Relaxed surfaces of O5Ni4Li2 (P-3m1)

Miller indices refer to the conventional cell with roughly a = 3.0 Å, c = 12.4 Å. A slab's termination, or an adsorbate's site, needn't be the most stable one. Unless it was free, the lattice is the bulk crystal's, which may come from another functional.

A (10-13) slab (10 Li, 20 Ni and 25 O atoms), relaxed in r2SCAN+rVV10+U:
55
Lattice="3.0018 0 0 1.5009 14.4841 0 0 0 24.3201" pbc="T T F"
Li 1.501 3.994 6.79
O 3.002 2.998 7.3
Ni 1.501 1.532 7.545
O 3.002 0.068 7.67
Ni 3.002 13.106 7.814
O 1.501 11.662 7.888
O 1.501 5.886 7.989
Ni 3.002 7.315 8.049
O 1.501 8.778 8.012
Ni 3.002 10.215 7.982
Li 3.002 4.838 8.362
Li 3.002 2.707 9.15
O 1.501 1.683 9.602
Ni 3.002 0.195 9.735
O 3.002 13.212 9.868
O 3.002 10.285 10.038
Ni 1.501 11.746 9.954
O 3.002 7.343 10.122
Ni 1.501 8.816 10.073
O 3.002 4.414 10.223
Ni 1.501 5.88 10.151
Li 1.501 3.408 10.654
Li 1.501 1.285 11.417
O 3.002 0.278 11.849
Ni 3.002 13.286 11.961
Ni 3.002 10.356 12.114
O 1.501 11.824 12.053
Ni 3.002 7.415 12.207
O 1.501 8.885 12.161
O 1.501 5.947 12.267
Ni 3.002 4.485 12.359
O 1.501 3.008 12.471
Li 3.002 2.001 12.902
Li 1.501 14.363 13.665
O 3.002 13.357 14.098
Ni 1.501 8.955 14.248
O 3.002 10.428 14.199
Ni 1.501 11.891 14.17
O 3.002 7.486 14.283
Ni 1.501 6.024 14.366
O 3.002 4.559 14.452
Ni 1.501 3.091 14.585
O 3.002 1.603 14.718
Li 1.501 0.579 15.169
Li 3.002 12.932 15.957
Ni 3.002 7.555 16.339
O 1.501 8.992 16.309
Ni 3.002 10.454 16.272
O 1.501 11.884 16.332
O 1.501 6.108 16.433
Ni 3.002 4.664 16.506
O 1.501 3.218 16.65
Ni 3.002 1.754 16.774
O 1.501 0.29 17.019
Li 1.501 13.776 17.527

A (0001) slab (2 Li, 4 Ni and 5 O atoms), relaxed in r2SCAN+rVV10+U:
11
Lattice="3.0018 0 0 -1.5009 2.5996 0 0 0 24.8398" pbc="T T F"
Li 1.501 0.867 7.027
O 0 1.733 7.662
Ni 0 0 8.862
O 1.501 0.867 10.054
Ni 0 1.733 11.236
O 0 0 12.42
Ni 1.501 0.867 13.604
O 0 1.733 14.786
Ni 0 0 15.978
O 1.501 0.867 17.178
Li 0 1.733 17.813

A (10-14) slab (12 Li, 24 Ni and 30 O atoms), relaxed in r2SCAN+rVV10+U:
66
Lattice="3.0018 0 0 0 16.0342 0 0 0 24.844" pbc="T T F"
Li 0 4.368 6.985
O 1.501 5.412 6.985
Ni 0 6.761 7.209
Li 0 1.647 7.425
O 1.501 8.176 7.389
Ni 0 9.556 7.553
O 1.501 10.972 7.655
O 1.501 0.66 7.766
Ni 0 12.372 7.759
O 1.501 13.801 7.793
Ni 0 15.228 7.842
O 0 3.419 8.684
Li 1.501 2.387 9.028
Ni 1.501 4.931 8.982
O 0 6.398 9.259
Ni 1.501 7.853 9.425
Li 1.501 0.177 9.572
O 0 9.31 9.608
Ni 1.501 10.749 9.717
O 0 12.206 9.817
Ni 1.501 13.662 9.862
O 0 15.15 9.903
O 1.501 1.752 10.815
Ni 0 3.216 10.928
Li 0 0.696 11.134
O 1.501 4.66 11.081
Ni 0 6.143 11.29
O 1.501 7.614 11.499
Ni 0 9.072 11.669
Li 0 14.521 11.65
O 1.501 10.535 11.815
Ni 0 11.989 11.898
O 1.501 13.467 11.965
O 0 0.056 12.879
Ni 1.501 1.534 12.946
O 0 2.989 13.029
Ni 1.501 4.452 13.175
Li 1.501 15.037 13.194
O 0 5.909 13.345
Ni 1.501 7.381 13.554
Li 1.501 12.828 13.71
O 0 8.864 13.763
Ni 1.501 10.308 13.916
O 0 11.772 14.029
O 1.501 14.407 14.941
O 1.501 1.317 15.027
Ni 0 15.895 14.981
Ni 0 2.774 15.127
O 1.501 4.214 15.236
Li 0 13.347 15.272
Ni 0 5.671 15.419
O 1.501 7.126 15.585
Li 0 11.136 15.816
Ni 0 8.593 15.862
O 1.501 10.105 16.159
Ni 1.501 14.33 17.002
Ni 1.501 1.151 17.085
O 0 12.863 17.078
O 0 15.756 17.051
O 0 2.552 17.189
Ni 1.501 3.968 17.291
Li 1.501 11.876 17.419
O 0 5.348 17.455
Ni 1.501 6.762 17.635
O 0 8.111 17.859
Li 1.501 9.156 17.858
